Relaxed structures from a DFT study of Hf on In's site in In3AlAs4 (P-43m)

They can include metastable forms and reference structures, such as a clean host or a free molecule. Learned potentials proposed many of the starting structures, and made any amorphous part.

A periodic cell (Al6As24HfIn17, charge -2, net moment 1 μB), relaxed in DD-RSH-CAM:
48
Lattice="-5.9727 -5.9727 5.9727 -5.9727 5.9727 5.9727 -5.9727 0 -11.9455" pbc="T T T"
In -8.919 -0.004 -8.911
As -7.304 1.375 -7.356
Al -11.949 0.006 -5.955
In -8.896 2.988 -6.017
In -9.081 -2.968 -5.94
Al -5.99 -0.071 -5.832
As -10.482 1.48 -4.575
As -10.541 -4.589 -4.479
As -13.218 -1.516 -4.461
As -7.467 -1.494 -4.457
As -13.355 4.533 -4.546
As -4.535 1.333 -4.418
In -14.818 -0.017 -2.988
In -8.89 0.134 -2.968
In -11.899 3.011 -2.956
In -5.989 -2.967 -2.853
In -2.922 -0.039 -2.913
Hf -11.712 -2.969 -2.733
As -16.436 -1.415 -1.444
As -10.583 -1.032 -1.402
As -13.415 1.538 -1.381
As -7.312 1.489 -1.38
As -10.48 4.567 -1.38
As -4.534 -1.397 -1.337
In -9.69 -3.582 -0.73
Al -17.879 -0.01 -0.004
In -8.953 2.97 0.034
Al -6.029 -0.045 0.116
Al -11.978 0.197 0.102
As -7.624 -1.619 1.149
As -13.306 -1.444 1.414
As -4.5 1.41 1.446
As -7.354 4.52 1.461
As -10.497 1.5 1.564
In -6.079 -2.89 2.848
In -8.83 -0.079 2.887
In -11.853 -2.953 3.014
In -14.843 -0.015 2.997
In -5.92 2.963 3.009
As -7.323 -4.525 4.534
As -4.608 -1.424 4.51
As -7.396 1.421 4.54
As -10.391 -1.424 4.558
As -13.277 1.358 4.639
In -8.875 -2.999 6.015
Al -11.845 -0.052 6.013
In -8.966 2.951 5.998
As -10.488 1.411 7.474
